Relaxed point defects in HfV2C2 (R-3m)

Each is one defect in a periodic cell, named by the atoms that it adds and removes. Nearby atoms may have rearranged, and its site needn't be the most stable one. Unless it was free, the lattice is the bulk crystal's, which may come from another functional.

One C vacancy (C31Hf16V32), relaxed in r2SCAN:
79
Lattice="6.1004 -3.5221 -7.1884 0 7.0441 -7.1884 6.1004 3.5221 7.1884" pbc="T T T"
V 6.1 1.762 -11.908
V 4.576 4.402 -11.908
V 7.625 4.402 -11.908
V 6.1 3.522 -9.658
C 6.1 0.017 -8.637
C 4.573 2.64 -8.65
C 7.627 2.64 -8.65
C 3.065 5.275 -8.637
C 6.1 5.285 -8.65
C 9.136 5.275 -8.637
Hf 6.1 1.749 -7.209
Hf 3.055 1.764 -7.187
Hf 9.146 1.764 -7.187
Hf 4.565 4.408 -7.209
Hf 7.636 4.408 -7.209
Hf 6.1 7.039 -7.187
C 6.1 -1.76 -5.738
C 4.58 0.889 -5.726
C 7.621 0.889 -5.726
C 3.06 3.522 -5.726
C 9.141 3.522 -5.726
C 1.526 6.163 -5.738
C 4.58 6.155 -5.726
C 7.62 6.155 -5.726
C 10.675 6.163 -5.738
V 3.034 -0.011 -4.715
V 6.1 0.025 -4.729
V 9.167 -0.011 -4.715
V 1.507 2.633 -4.715
V 10.693 2.633 -4.715
V 3.072 5.271 -4.729
V 9.129 5.271 -4.729
V 4.574 7.944 -4.715
V 7.627 7.944 -4.715
V 4.464 2.577 -4.637
V 7.737 2.577 -4.637
V 6.1 5.412 -4.637
V 4.577 -0.875 -2.479
V 7.623 -0.875 -2.479
V 3.064 1.769 -2.503
V 6.1 1.773 -2.479
V 9.137 1.769 -2.503
V 1.531 4.402 -2.479
V 4.585 4.397 -2.479
V 7.615 4.397 -2.479
V 10.67 4.402 -2.479
V 3.054 7.039 -2.479
V 6.1 7.028 -2.503
V 9.147 7.039 -2.479
C 1.524 0.88 -1.462
C 4.578 0.881 -1.461
C 7.622 0.881 -1.461
C 10.677 0.88 -1.462
C 3.052 3.524 -1.461
C 6.1 3.522 -1.453
C 9.149 3.524 -1.461
C 4.574 6.161 -1.461
C 7.627 6.161 -1.461
C 6.1 8.806 -1.462
Hf 3.049 0.003 -0.005
Hf 9.152 0.003 -0.005
Hf 1.527 2.639 -0.005
Hf 4.574 2.641 -0.002
Hf 7.626 2.641 -0.002
Hf 10.674 2.639 -0.005
Hf 6.1 5.284 -0.002
Hf 4.578 7.924 -0.005
Hf 7.623 7.924 -0.005
C 3.046 1.759 1.45
C 6.1 1.767 1.451
C 9.155 1.759 1.45
C 4.58 4.4 1.451
C 7.62 4.4 1.451
C 6.1 7.049 1.45
V 6.1 3.522 2.472
V 4.568 2.637 4.71
V 7.633 2.637 4.71
V 6.1 5.292 4.71
Hf 6.1 3.522 7.178
